Relaxed structures: amorphous SiO2/HfO2 with an oxide layer of 75% Y and 25% Ag

Each slab has the added oxide between SiO2 below and HfO2 above. Learned potentials melted, quenched and relaxed it. DFT then relaxed only its middle, for up to 12 steps.

A slab (Ag2Hf24O106Si24Y6), relaxed in r2SCAN:
162
Lattice="10.5 0 0 0 10.5 0 0 0 29" pbc="T T F"
O 8.595 2.858 5.384
O 10.207 0.818 5.649
O 0.786 3.398 5.561
O 5.875 2.416 5.706
O 2.65 5.409 5.723
O 3.262 2.797 5.859
O 3.583 8.041 5.933
O 1.741 9.798 5.925
Si 10.053 2.413 5.987
O 4.184 0.282 6.145
Si 7.246 3.088 6.286
Si 2.167 3.931 6.264
O 9.866 8.601 6.343
Si 4.482 1.883 6.39
O 5.073 6.066 6.497
Si 3.532 6.531 6.537
O 7.477 7.368 6.534
Si 3.209 9.513 6.52
Si 0.245 10.005 6.459
O 7.181 4.684 6.568
Si 6.567 6.095 7.071
Si 8.673 8.107 7.367
O 10.048 2.59 7.597
O 7.49 2.323 7.695
O 2.063 4.099 7.898
O 4.572 2.184 7.979
O 0.291 10.341 8.049
O 2.935 6.519 8.057
O 3.147 9.309 8.123
O 8.343 9.506 8.162
Si 8.811 2.454 8.617
O 8.938 7.068 8.636
O 6.499 6.269 8.692
Si 2.335 5.307 8.969
Si 9.527 10.202 9.059
O 8.986 1.126 9.548
Si 4.672 1.808 9.531
Si 3.633 9.576 9.624
O 4.772 0.203 9.685
O 8.788 3.626 9.662
Si 7.699 6.802 9.689
O 1.016 5.251 9.988
O 5.992 2.42 10.246
O 3.439 5.584 10.182
O 10.192 9.314 10.244
O 3.385 2.383 10.34
O 4.239 8.217 10.282
O 2.302 10.136 10.357
O 7.947 5.646 10.747
O 7.452 8.045 10.69
Si 3.366 7.025 10.956
O 1.847 7.709 10.967
Si 1.135 9.209 10.997
Si 8.523 4.226 11.113
Si 0.929 4.975 11.63
Si 6.142 2.573 11.857
Si 3.19 2.732 11.933
O 9.936 4.263 11.914
O 2.074 3.899 12.021
O 7.459 3.496 12.096
O 4.722 3.156 12.432
Si 7.561 8.006 12.356
O 3.798 6.645 12.464
O 0.892 9.642 12.511
O 6.43 1.156 12.563
O 0.908 6.088 12.791
O 8.015 9.507 12.81
O 2.611 1.559 12.854
O 6.023 7.93 12.854
O 8.496 6.912 13.011
Si 7.367 0.266 13.59
Si 4.731 7.391 13.605
Y 0.563 1.187 13.81
Ag 4.143 0.279 13.893
Y 1.53 8.066 13.93
O 8.665 1.117 14.074
O 3.751 8.549 14.128
Y 9.644 5.518 14.221
O 5.169 6.314 14.748
O 10.255 3.114 14.793
O 6.404 10.425 14.844
O 0.645 9.877 15.016
O 10.373 7.322 15.206
Ag 3.668 4.842 15.43
O 7.821 4.881 15.402
O 1.748 1.58 15.688
Y 8.252 2.656 15.702
O 1.119 5.15 15.862
O 7.396 7.852 16.076
Y 9.274 9.11 16.131
Hf 6.511 6.089 16.324
O 2.159 8.18 16.278
Hf 1.018 3.27 16.549
Hf 1.96 10.274 16.611
Y 5.978 9.423 16.839
O 8.293 0.73 16.956
Hf 1.008 6.796 16.979
O 5.701 4.274 17.13
O 3.961 10.339 17.067
O 9.546 3.482 17.218
O 2.98 3.625 17.157
O 4.974 7.436 17.48
O 0.159 10.241 17.544
O 9.804 7.502 17.696
O 6.03 0.673 18.442
O 2.189 1.132 18.473
O 7.223 5.883 18.523
O 2.258 6.095 18.474
O 7.569 9.094 18.517
O 0.978 3.675 18.748
Hf 4.116 0.55 18.948
Hf 7.96 0.633 18.877
O 2.147 8.985 18.915
O 7.555 2.83 18.97
Hf 2.867 4.128 19.013
Hf 6.096 4.197 18.966
Hf 3.688 7.517 18.965
Hf 9.477 3.736 19.145
Hf 8.509 7.425 19.165
Hf 0.834 10.424 19.372
O 4.432 2.59 19.559
O 9.825 1.747 19.674
O 4.489 5.523 19.651
O 9.649 5.67 19.736
O 4.601 9.2 19.731
O 9.757 9.185 19.803
O 3.129 0.401 21.332
O 8.379 0.407 21.326
O 3.125 3.905 21.329
O 8.374 3.907 21.327
O 3.127 7.405 21.332
O 8.377 7.398 21.329
O 0.404 0.4 21.528
O 5.656 0.401 21.518
O 0.402 3.901 21.532
O 5.652 3.901 21.52
O 0.404 7.395 21.53
O 5.654 7.402 21.52
Hf 4.538 2.15 21.81
Hf 9.79 2.15 21.813
Hf 9.788 5.648 21.819
Hf 4.538 5.651 21.809
Hf 9.791 9.148 21.812
Hf 4.538 9.152 21.814
Hf 1.875 0.399 22.917
Hf 7.125 0.401 22.909
Hf 1.876 3.899 22.918
Hf 7.122 3.9 22.91
Hf 1.876 7.397 22.919
Hf 7.123 7.4 22.911
O 0.727 2.149 23.344
O 3.169 2.15 23.283
O 5.975 2.151 23.336
O 8.417 2.153 23.282
O 0.729 5.648 23.35
O 8.417 5.65 23.291
O 3.172 5.651 23.286
O 5.976 5.651 23.335
O 0.727 9.147 23.342
O 3.169 9.153 23.289
O 5.977 9.151 23.337
O 8.417 9.154 23.279

A slab (Ag2Hf24O106Si24Y6), relaxed in r2SCAN:
162
Lattice="10.5 0 0 0 10.5 0 0 0 29" pbc="T T F"
O 2.804 2.815 5.269
O 8.186 3.61 5.25
O 5.684 2.677 5.416
O 4.209 0.537 5.48
O 9.304 6.249 5.507
O 7.726 0.898 5.634
O 0.268 4.088 5.59
O 0.856 7.983 5.692
Si 4.201 2.12 5.842
Si 7.235 2.443 5.925
Si 9.264 4.665 5.924
O 8.827 8.846 5.933
O 6.186 9.282 5.913
O 3.549 8.567 6
Si 1.425 3.113 6.161
Si 9.853 7.605 6.243
Si 4.667 9.713 6.301
Si 7.643 9.903 6.326
O 0.707 1.694 6.555
Si 2.077 8.446 6.675
O 1.689 9.894 7.28
O 4.124 2.274 7.448
O 7.365 2.613 7.547
O 1.978 3.761 7.546
O 8.797 4.752 7.478
Si 0.971 0.713 7.837
O 2.145 7.383 7.908
O 10.065 7.369 7.869
O 4.688 10.034 7.889
O 7.71 10.076 7.936
Si 2.926 2.761 8.415
Si 7.881 3.848 8.465
O 10.11 0.345 8.6
O 1.993 1.491 8.845
Si 0.854 7.152 8.873
Si 8.72 10.294 9.151
O 6.603 4.38 9.296
Si 4.927 9.651 9.441
O 0.624 5.682 9.52
O 6.047 8.463 9.519
O 9.104 3.645 9.578
O 3.552 3.446 9.689
O 8.696 8.811 9.83
O 0.773 8.25 10.053
O 3.587 9.03 10.178
Si 10.422 4.395 10.251
O 5.369 0.395 10.382
O 8.337 0.811 10.378
O 7.553 6.453 10.379
Si 7.357 8.048 10.351
Si 6.632 5.157 10.716
O 0.989 3.361 10.765
O 0.175 0.062 11.333
O 5.176 5.629 11.256
Si 0.478 8.958 11.464
Si 9.285 0.886 11.696
Y 2.913 3.495 11.691
O 9.755 5 11.674
Si 3.377 9.007 11.785
O 7.301 4.226 11.897
O 7.226 8.522 11.885
Si 5.147 0.81 11.975
O 4.762 2.35 12.141
O 9.373 2.392 12.294
O 1.864 8.703 12.269
O 9.83 8.242 12.411
O 3.784 10.42 12.437
Si 8.791 3.965 12.514
O 4.343 7.896 12.493
Si 4.443 6.24 12.606
O 2.915 5.612 12.688
Si 8.399 8.94 12.915
O 8.79 0.016 12.975
O 6.228 0.282 13
Ag 0.714 6.187 13.115
O 2.192 2.582 13.756
Ag 5.607 3.601 13.8
O 5.189 5.908 13.973
O 9.007 4.137 14.073
O 7.818 8.454 14.311
Y 5.534 9.39 14.534
Y 0.211 2.699 14.616
Hf 3.272 2.111 15.426
Y 3.138 6.075 15.401
O 4.734 0.715 15.501
O 4.068 3.942 15.611
O 4.44 7.835 15.675
O 0.892 4.301 15.783
O 1.42 1.454 16.095
O 1.317 7.196 16.077
Y 8.098 7.557 16.218
O 6.512 9.251 16.65
O 6.639 6.167 17.116
O 6.688 2.365 17.375
O 9.506 2.466 17.392
Y 5.467 4.228 17.436
O 9.321 8.945 17.361
O 4.035 2.162 17.46
O 4.001 6.036 17.476
O 9.36 6.093 17.453
Hf 5.248 7.766 17.544
Hf 5.527 0.635 17.562
Hf 0.114 4.333 17.601
O 4.198 9.552 17.738
Hf 0.534 7.696 17.781
O 1.298 9.643 17.778
Hf 0.568 1.041 17.956
O 1.414 2.946 18.373
O 1.316 5.67 18.389
O 7.119 0.466 18.91
Hf 8.091 2.424 18.895
O 7.102 7.812 18.932
O 7.032 4.252 19.1
Hf 8.127 5.949 19.117
Hf 8.371 9.365 19.111
Hf 3.14 2.396 19.217
Hf 3.037 6.102 19.225
Hf 2.862 9.557 19.174
O 1.895 7.808 19.346
O 9.605 0.714 19.455
O 1.877 0.806 19.497
O 4.1 4.229 19.5
O 9.52 4.247 19.49
O 4.405 7.665 19.541
O 4.461 0.788 19.582
O 9.619 7.672 19.634
O 3.202 2.462 21.238
O 8.453 2.47 21.241
O 3.208 5.968 21.237
O 8.456 5.967 21.242
O 3.206 9.474 21.241
O 8.457 9.467 21.242
O 0.481 2.468 21.437
O 5.731 2.466 21.435
O 0.483 5.966 21.431
O 5.734 5.968 21.438
O 0.483 9.467 21.439
O 5.735 9.468 21.432
Hf 4.616 0.716 21.725
Hf 9.869 0.717 21.725
Hf 4.62 4.217 21.721
Hf 9.867 4.217 21.726
Hf 4.621 7.719 21.723
Hf 9.869 7.716 21.726
Hf 1.954 2.466 22.825
Hf 7.202 2.466 22.825
Hf 1.955 5.965 22.82
Hf 7.206 5.966 22.828
Hf 1.955 9.467 22.827
Hf 7.204 9.467 22.825
O 3.248 0.718 23.201
O 8.496 0.719 23.196
O 3.249 4.216 23.191
O 6.057 4.217 23.25
O 8.499 4.219 23.201
O 3.249 7.719 23.193
O 8.499 7.717 23.198
O 0.806 0.718 23.253
O 6.055 0.716 23.251
O 0.808 4.22 23.25
O 0.808 7.714 23.251
O 6.058 7.72 23.253

A slab (Ag2Hf24O106Si24Y6), relaxed in r2SCAN:
162
Lattice="10.5 0 0 0 10.5 0 0 0 29" pbc="T T F"
O 7.322 1.73 5.327
O 6.641 9.567 5.407
O 9.236 10.458 5.436
O 7.77 4.581 5.645
O 7.495 7.1 5.593
O 0.609 8.67 5.552
O 1.306 0.767 5.796
Si 7.697 0.242 5.88
O 10.034 6.24 5.859
O 4.83 7.526 5.995
O 2.22 6.694 6.053
Si 6.352 8.117 6.139
Si 0.179 10.134 6.09
Si 7.357 3.101 6.234
Si 8.454 5.959 6.235
O 3.028 2.708 6.266
O 4.219 4.967 6.355
Si 0.727 7.261 6.353
Si 3.73 6.478 6.619
O 5.844 3.1 6.851
Si 1.938 1.7 6.968
Si 4.263 3.494 7.022
O 8.655 2.882 7.162
O 7.672 0.173 7.514
O 6.643 8.289 7.722
O 0.143 10.117 7.721
O 0.671 2.4 7.769
O 8.443 6.073 7.869
O 0.541 7.594 7.953
O 2.887 0.908 8.054
O 3.634 6.554 8.217
Si 9.725 2.888 8.35
Si 7.491 9.409 8.523
O 3.903 3.24 8.614
Si 0.024 8.908 8.801
O 10.012 4.357 8.984
O 8.902 8.907 9.117
O 4.307 9.07 9.082
Si 3.35 1.84 9.331
Si 9.059 5.61 9.358
Si 3.929 7.521 9.467
O 9.101 2.193 9.701
O 6.706 10.008 9.831
O 0.813 9.331 10.094
O 4.467 0.968 10.156
O 9.887 6.633 10.24
O 5.213 6.857 10.207
Si 5.098 9.97 10.204
O 2.1 2.215 10.308
O 8.187 4.676 10.478
O 2.684 7.649 10.519
Si 8.977 3.309 10.949
Si 1.728 8.766 11.301
O 0.109 3.585 11.469
Si 1.041 2.185 11.56
O 5.053 9.053 11.55
Si 5.53 7.474 11.681
O 0.03 0.983 11.791
O 2.367 10.111 11.948
Y 8.426 0.296 12.039
Y 0.576 5.965 12.015
O 7.072 7.295 12.065
O 8.262 2.556 12.157
O 1.001 7.984 12.447
O 6.357 0.604 12.578
O 4.535 6.736 12.694
O 2.078 2.151 12.889
Si 2.355 0.55 13.258
O 2.371 5.447 13.325
O 9.762 6.318 13.632
O 8.613 9.315 13.647
O 3.855 0.298 13.775
Si 5.404 0.833 13.807
Hf 8.019 7.47 13.799
Si 3.608 6.333 13.929
Ag 8.381 3.29 14.226
O 5.363 2.372 14.389
O 1.359 0.258 14.548
O 6.152 7.624 14.697
O 0.22 3.872 14.776
O 3.276 7.739 14.784
Y 2.351 3.931 15.026
O 4.262 5.3 15.014
O 5.863 0.006 15.191
O 8.105 6.137 15.428
Hf 10.038 5.526 15.577
Hf 4.92 8.774 15.708
O 1.537 5.938 15.918
Ag 8.944 9.719 15.903
Si 1.422 0.833 16.101
O 8.029 1.287 16.133
O 2.763 1.78 16.178
Hf 6.196 2.074 16.181
O 7.532 3.694 16.22
Y 6.208 5.645 16.179
Hf 1.709 7.894 16.394
O 10.12 7.618 16.671
O 0.336 1.792 16.897
O 3.366 8.979 17.018
O 1.026 9.994 17.023
O 5.63 7.67 17.238
O 5.15 3.642 17.33
Hf 8.928 2.594 17.396
O 10.01 4.412 17.463
O 5.338 0.952 17.627
Hf 3.673 2.171 18.149
O 2.433 3.761 18.302
O 7.126 5.686 18.318
O 1.631 7.484 18.32
O 8.969 0.654 18.428
Hf 9.961 7.705 18.695
Hf 0.408 0.65 18.812
O 7.462 2.7 18.798
O 2.513 0.702 18.875
O 8.06 8.427 18.905
Y 6.89 0.46 19.136
Hf 6.084 4.166 19.149
Hf 0.75 4.298 19.076
Hf 6.328 7.45 19.096
Y 2.964 9.029 19.144
O 10.425 2.548 19.546
O 5.157 9.23 19.619
O 0.167 9.35 19.636
O 4.871 2.532 19.735
O 5.046 5.915 19.729
O 10.223 5.983 19.674
O 1.115 0.679 21.329
O 6.364 0.68 21.319
O 1.113 4.178 21.326
O 6.362 4.183 21.319
O 1.115 7.683 21.325
O 6.363 7.679 21.317
O 3.836 0.683 21.512
O 9.089 0.68 21.519
O 3.832 4.18 21.511
O 9.087 4.182 21.519
O 3.837 7.681 21.519
O 9.085 7.684 21.514
Hf 4.952 2.432 21.798
Hf 10.204 2.431 21.811
Hf 4.95 5.93 21.801
Hf 10.2 5.934 21.804
Hf 4.953 9.432 21.799
Hf 10.204 9.431 21.81
Hf 2.371 0.68 22.91
Hf 7.616 0.679 22.905
Hf 2.366 4.179 22.909
Hf 7.613 4.18 22.905
Hf 2.366 7.68 22.91
Hf 7.613 7.68 22.904
O 1.072 2.432 23.287
O 3.516 2.431 23.328
O 6.32 2.433 23.272
O 8.761 2.43 23.332
O 1.068 5.935 23.277
O 3.511 5.927 23.329
O 6.316 5.931 23.276
O 8.758 5.933 23.328
O 1.074 9.43 23.285
O 3.517 9.434 23.328
O 6.32 9.432 23.273
O 8.762 9.428 23.332

A slab (Ag2Hf24O106Si24Y6), relaxed in r2SCAN:
162
Lattice="10.5 0 0 0 10.5 0 0 0 29" pbc="T T F"
O 2.17 0.05 5.306
O 4.675 0.869 5.332
O 9.89 1.242 5.266
O 7.197 1.579 5.509
O 4.207 8.718 5.668
O 5.341 3.475 5.787
Si 3.661 10.243 5.936
Si 0.76 0.581 5.959
O 4.379 6.017 6.046
Si 5.706 1.906 6.051
O 2.787 3.875 6.148
Si 8.631 1.666 6.259
Si 4.265 4.461 6.501
Si 4.683 7.5 6.658
O 0.191 9.733 6.666
O 8.65 3.185 6.848
O 0.354 4.46 6.817
O 1.183 1.843 6.884
O 6.298 7.531 6.92
Si 1.56 3.396 7.096
O 8.454 5.859 7.223
O 8.646 0.603 7.501
Si 9.352 4.511 7.452
Ag 1.071 7.172 7.466
O 3.704 10.429 7.561
O 5.608 1.663 7.668
Si 7.62 7.162 7.807
O 8.622 8.437 7.804
Si 9.533 9.768 7.808
O 3.813 7.754 8.014
O 4.452 4.374 8.125
Si 4.726 0.668 8.592
O 2.054 3.38 8.641
O 9.582 4.357 9.048
Si 3.24 4.311 9.221
O 10.363 9.661 9.19
O 2.59 5.802 9.251
O 7.107 6.917 9.305
O 5.978 0.002 9.506
O 10.405 6.798 9.506
Si 3.15 7.327 9.47
O 3.818 1.351 9.678
O 1.871 8.271 9.674
Si 9.919 5.413 10.232
Si 0.107 8.355 10.199
Ag 1.97 0.985 10.479
O 6.21 2.52 10.581
O 4.328 7.216 10.581
Si 6.593 0.929 10.704
O 3.739 3.834 10.654
Si 7.824 7.213 10.738
O 8.878 8.395 10.704
O 8.195 0.743 10.837
O 8.606 5.828 11.108
Si 5.175 3.513 11.343
O 0.451 4.819 11.315
O 5.801 5.008 11.432
Si 5.218 6.505 11.748
O 0.372 0.801 11.813
O 9.306 2.873 11.779
O 0.572 8.386 11.756
Si 9.327 1.247 11.94
O 6.645 7.39 11.875
O 5.993 0.464 12.203
Si 10.303 3.915 12.52
O 4.863 2.809 12.787
O 4.434 6.475 13.118
Si 5.009 1.274 13.301
Si 0.207 8.428 13.302
O 8.862 0.775 13.418
O 3.634 0.483 13.485
O 0.889 3.275 13.509
O 9.359 4.708 13.573
Y 1.604 1.248 13.789
O 9.124 8.468 13.844
O 0.716 6.98 13.909
O 0.942 9.653 14.044
Y 7.264 9.932 13.975
Y 8.305 6.351 14.281
O 5.785 1.012 14.708
O 5.75 8.464 14.936
O 6.465 5.485 14.963
Hf 4.872 6.724 15.05
Si 1.451 6.933 15.363
O 2.987 7.454 15.355
Y 9.959 3.668 15.505
O 0.3 1.582 15.662
Y 10.047 10.083 15.717
Y 4.123 10.014 15.751
O 2.747 1.126 16.044
O 1.274 5.449 16.02
O 7.96 10.455 15.986
O 7.951 3.059 16.205
O 8.752 5.597 16.182
O 0.701 8.097 16.247
Hf 7.051 1.456 17.015
Hf 6.957 4.868 16.953
O 4.921 5.934 16.956
O 5.474 0.159 17.358
Hf 1.653 1.661 17.581
O 5.797 3.123 17.567
O 0.25 3.311 17.588
O 0.517 10.271 17.709
O 3.283 9.195 17.805
O 2.781 3.563 18.082
Hf 1.435 5.084 18.082
Hf 1.507 8.265 18.119
O 0.045 6.661 18.248
O 6.925 6.551 18.278
O 8.421 1.352 18.549
O 2.732 6.604 18.546
O 8.28 4.575 18.754
O 3.143 1.238 18.93
Hf 4.894 6.627 18.864
O 8.529 8.616 18.946
Hf 4.471 2.995 19.09
Hf 4.534 10.236 19.095
Hf 9.521 3.115 19.224
Hf 8.79 6.656 19.159
Hf 9.609 10.22 19.244
O 5.621 1.405 19.706
O 0.311 1.482 19.663
O 0.371 4.642 19.745
O 5.233 4.843 19.666
O 5.367 8.437 19.65
O 0.576 8.754 19.756
O 4.33 3.163 21.314
O 9.581 3.156 21.31
O 4.323 6.672 21.318
O 9.574 6.666 21.311
O 4.321 10.169 21.315
O 9.571 10.167 21.308
O 1.608 3.164 21.502
O 6.857 3.164 21.502
O 1.601 6.666 21.509
O 6.849 6.667 21.512
O 1.599 10.167 21.509
O 6.848 10.165 21.51
Hf 0.486 1.416 21.794
Hf 5.736 1.416 21.797
Hf 0.492 4.912 21.793
Hf 5.741 4.913 21.799
Hf 0.486 8.417 21.795
Hf 5.734 8.418 21.803
Hf 3.073 3.164 22.896
Hf 8.325 3.161 22.893
Hf 3.072 6.666 22.9
Hf 8.324 6.664 22.895
Hf 3.069 10.167 22.899
Hf 8.322 10.165 22.895
O 1.922 1.419 23.324
O 4.364 1.417 23.271
O 7.174 1.417 23.323
O 9.615 1.411 23.268
O 1.928 4.913 23.322
O 4.368 4.915 23.267
O 7.18 4.912 23.323
O 9.619 4.91 23.261
O 1.922 8.417 23.322
O 4.363 8.421 23.275
O 7.175 8.415 23.325
O 9.615 8.416 23.266

A slab (Ag2Hf24O106Si24Y6), relaxed in r2SCAN:
162
Lattice="10.5 0 0 0 10.5 0 0 0 29" pbc="T T F"
O 2.688 8.373 5.163
O 5.634 8.903 5.202
O 8.114 7.74 5.26
O 8.917 5.226 5.495
O 0.233 7.231 5.484
O 9.83 2.774 5.707
O 2.514 5.866 5.832
O 7.098 3.295 5.911
Si 9.237 6.753 5.923
Si 4.132 8.754 5.864
O 1.936 1.716 5.983
Si 1.753 7.309 6.01
Si 7.04 8.724 6.006
O 4.581 2.198 6.172
Si 8.638 3.799 6.208
O 4.945 4.82 6.153
O 7.721 10.191 6.226
Si 0.407 1.832 6.534
O 3.812 10.216 6.472
O 10.269 0.332 6.579
Si 5.612 3.394 6.576
Si 3.354 1.25 6.684
Si 3.883 5.871 6.728
O 4.424 7.41 6.753
Si 8.854 0.055 7.338
O 9.16 6.843 7.545
O 6.888 8.104 7.528
O 1.863 7.658 7.629
O 8.757 3.938 7.835
O 0.353 2.418 8.073
O 8.46 1.379 8.188
O 5.71 3.415 8.181
O 3.043 1.366 8.252
O 3.432 5.638 8.283
Si 8.254 7.881 8.4
O 9.001 9.326 8.383
Si 9.342 2.672 8.666
Si 2.546 6.866 8.908
Si 5.418 3.831 9.67
O 5.812 5.404 9.697
Si 3.229 1.847 9.795
O 7.832 7.322 9.842
O 3.618 7.791 9.758
O 3.941 3.304 9.996
O 1.441 6.365 9.987
O 9.099 3.084 10.214
O 1.804 2.028 10.512
O 4.055 0.684 10.564
Si 6.806 6.306 10.61
O 10.402 0.285 10.674
O 6.45 3.057 10.664
Ag 10.498 8.592 10.675
Si 7.885 3.587 11.2
Si 4.173 7.607 11.301
O 7.775 5.229 11.363
Si 1.046 1.032 11.529
O 5.747 7.137 11.496
Si 1.615 6.162 11.655
Ag 8.623 0.02 11.755
O 3.225 6.448 11.939
Si 3.808 0.087 12.082
O 4.181 9.008 12.076
O 1.052 4.781 12.188
O 2.158 0.054 12.265
O 0.794 7.38 12.345
O 8.141 3.031 12.664
O 0.451 1.758 12.834
O 4.58 0.971 13.149
O 7.12 10.149 13.202
O 8.163 7.526 13.34
Y 10.219 3.708 13.488
Y 6.479 1.728 13.836
Si 7.741 8.927 14.064
Y 10.328 7.517 14.277
O 6.023 3.84 14.582
O 9.33 5.463 14.57
O 9.216 9.463 14.579
Y 0.461 0.425 14.685
Y 7.15 5.914 14.663
O 9.277 2.042 14.83
O 3.5 3.857 15.279
O 6.791 8.336 15.271
O 1.259 8.986 15.347
O 0.958 4.399 15.473
O 1.678 1.891 15.845
Si 5.009 4.092 15.825
O 6.67 1.373 15.991
Si 2.139 3.434 16.004
O 5.338 5.649 16.216
Hf 8.617 1.701 16.582
O 7.858 5.107 16.593
Hf 9.85 5.169 16.623
O 10.301 7.11 16.584
O 10.197 0.418 16.973
O 5.097 3.288 17.263
Hf 1.056 8.611 17.274
O 10.014 3.147 17.414
Y 6.416 8.864 17.358
O 2.277 3.426 17.663
O 2.352 7.256 17.732
O 7.721 0.133 17.848
O 7.614 3.003 17.931
O 7.714 7.178 17.922
O 2.071 10.412 17.935
Hf 1.018 1.677 17.984
Hf 6.348 5.637 18.07
O 4.997 10.338 18.127
Hf 6.099 1.631 18.173
O 5.208 7.358 18.401
O 9.855 5.323 18.781
O 10.135 8.74 18.945
Hf 8.914 3.489 19.337
O 4.78 5.08 19.265
Hf 3.461 6.871 19.307
Hf 3.466 0.078 19.38
O 10.03 1.659 19.436
Hf 3.504 3.589 19.352
Hf 8.97 7.1 19.392
Hf 8.896 10.41 19.45
O 4.668 1.913 19.537
O 2.192 1.764 19.772
O 7.553 5.19 19.798
O 7.464 1.599 19.916
O 2.318 5.21 19.892
O 2.753 8.735 19.912
O 7.686 8.79 19.92
O 3.507 3.486 21.502
O 8.759 3.479 21.504
O 3.514 6.979 21.502
O 8.762 6.981 21.501
O 3.512 10.477 21.504
O 8.761 10.478 21.503
O 0.982 3.479 21.699
O 6.233 3.48 21.698
O 0.988 6.982 21.693
O 6.237 6.981 21.701
O 0.986 10.48 21.699
O 6.236 10.479 21.695
Hf 2.099 1.73 21.988
Hf 7.35 1.73 21.988
Hf 2.101 5.231 21.986
Hf 7.349 5.23 21.987
Hf 2.105 8.731 21.987
Hf 7.354 8.73 21.988
Hf 4.762 3.48 23.085
Hf 10.013 3.479 23.087
Hf 4.767 6.98 23.087
Hf 10.019 6.98 23.083
Hf 4.769 10.478 23.086
Hf 10.017 10.478 23.087
O 0.662 1.729 23.515
O 3.473 1.736 23.456
O 5.912 1.728 23.511
O 8.721 1.731 23.46
O 0.663 5.23 23.509
O 3.47 5.233 23.462
O 5.911 5.229 23.512
O 8.722 5.233 23.458
O 0.669 8.728 23.51
O 3.478 8.729 23.462
O 5.919 8.731 23.513
O 8.728 8.731 23.461

A slab (Ag2Hf24O106Si24Y6), relaxed in r2SCAN:
162
Lattice="10.5 0 0 0 10.5 0 0 0 29" pbc="T T F"
O 8.064 9.692 5.157
O 6.904 7.275 5.398
O 8.141 2.042 5.598
O 1.685 6.778 5.668
O 9.667 7.594 5.672
O 1.143 9.414 5.662
O 4.306 6.373 5.794
Si 8.178 8.204 5.862
O 1.596 1.596 5.975
O 2.412 4.269 6.036
Si 8.206 0.493 6.151
Si 0.683 7.931 6.196
Si 2.838 5.842 6.321
O 10.346 3.455 6.35
Si 0.858 0.258 6.543
Si 5.647 7.048 6.45
Si 1.409 3.101 6.609
O 9.749 0.4 6.666
Si 8.802 3.103 6.675
O 8.108 4.556 6.849
O 6.993 0.261 7.246
O 5.395 8.51 7.179
O 7.948 8.412 7.482
O 6.148 6.028 7.598
O 0.767 7.976 7.826
O 2.857 6.079 7.915
Si 6.639 9.309 7.915
O 8.52 2.298 8.071
O 1.36 10.481 8.066
O 1.627 2.932 8.195
Si 7.375 5.182 8.167
Si 0.899 9.18 8.917
O 6.852 3.969 9.101
O 8.363 5.993 9.131
Si 2.439 6.726 9.404
Si 7.81 2.726 9.461
O 6.503 9.442 9.489
Si 2.332 2.717 9.643
O 2.081 8.321 9.688
O 6.913 1.5 9.862
O 10.256 9.675 9.935
O 3.009 1.272 10.059
O 3.545 3.759 10.064
O 1.301 5.768 10.131
O 3.759 6.58 10.281
O 6.245 6.884 10.52
Si 6.777 0.095 10.593
O 1.122 3.124 10.648
Si 7.808 6.565 10.552
O 8.726 3.14 10.736
O 8.643 7.876 10.757
O 5.371 0.315 11.325
Si 1.161 4.627 11.29
Si 9.39 9.202 11.259
Si 3.877 0.919 11.406
Si 4.904 6.671 11.377
O 8.115 10.271 11.463
Si 3.837 3.994 11.675
O 7.992 5.529 11.787
Si 8.779 4.118 12.024
O 4.968 5.112 11.978
O 4.04 2.41 12.225
O 10.312 4.742 12.162
O 2.451 4.609 12.301
O 3.158 10.255 12.274
O 4.713 7.926 12.377
O 10.225 8.797 12.53
Si 4.076 9.197 13.25
O 8.362 3.623 13.47
Ag 9.559 1.702 13.578
O 0.769 0.142 14.033
O 1.013 6.561 14.024
O 5.069 10.176 14.044
Y 9.454 6.035 14.316
O 3.012 8.532 14.267
Hf 0.886 8.575 14.26
Y 4.052 1.865 14.595
O 1.844 2.677 14.81
O 6.235 1.808 15.027
O 4.397 4.04 14.951
Y 2.156 4.801 15.3
O 9.487 8.187 15.272
O 7.498 5.883 15.446
Y 6.559 3.807 15.511
O 6.244 8.289 15.508
Y 6.966 10.364 15.542
Hf 1.063 1.068 15.676
O 10.341 4.919 15.812
O 9.351 1.123 15.874
O 2.98 0.469 16.027
O 1.258 8.837 16.215
Si 6.897 7.106 16.321
Y 3.621 8.835 16.52
O 2.952 6.58 17.054
Hf 9.946 8.674 17.217
O 2.771 3.83 17.334
O 5.668 10.336 17.286
O 8.229 3.327 17.366
O 5.729 6.533 17.36
Ag 4.311 1.762 17.503
O 5.621 3.704 17.522
O 7.997 7.492 17.513
O 0.469 0.164 17.582
O 0.296 3.097 17.64
Hf 9.706 4.858 17.738
O 0.11 6.811 17.719
O 8.36 10.088 17.822
Hf 9.392 1.558 17.907
Hf 4.151 5.16 17.923
O 2.799 8.777 18.664
Hf 1.687 6.987 18.987
Hf 6.649 10.497 19.02
O 2.731 1.602 19.147
Hf 1.731 3.352 19.09
Hf 6.89 3.39 19.061
O 8.097 5.188 19.069
Hf 6.835 6.779 19.156
Hf 1.681 10.438 19.19
O 7.971 1.655 19.288
O 2.854 5.278 19.435
O 0.334 5.007 19.471
O 0.33 8.674 19.49
O 0.224 1.604 19.635
O 5.572 1.687 19.595
O 5.552 5.219 19.586
O 5.983 8.615 19.557
O 1.503 3.404 21.215
O 6.759 3.4 21.223
O 1.508 6.899 21.215
O 6.758 6.894 21.22
O 1.503 10.397 21.214
O 6.753 10.403 21.222
O 4.229 3.4 21.408
O 9.479 3.404 21.419
O 4.231 6.9 21.416
O 9.48 6.903 21.412
O 4.227 10.402 21.417
O 9.473 10.4 21.406
Hf 0.089 1.65 21.695
Hf 5.344 1.652 21.706
Hf 5.346 5.149 21.703
Hf 0.094 5.154 21.7
Hf 0.093 8.653 21.696
Hf 5.341 8.651 21.703
Hf 2.755 3.399 22.799
Hf 8.007 3.401 22.809
Hf 2.755 6.899 22.802
Hf 8.009 6.9 22.804
Hf 2.752 10.4 22.801
Hf 8.007 10.399 22.803
O 1.456 1.65 23.167
O 9.151 1.646 23.223
O 3.898 1.654 23.227
O 6.709 1.654 23.182
O 3.9 5.146 23.222
O 6.71 5.15 23.181
O 1.458 5.155 23.177
O 9.153 5.155 23.228
O 3.901 8.649 23.227
O 6.712 8.65 23.173
O 1.46 8.652 23.172
O 9.154 8.653 23.224
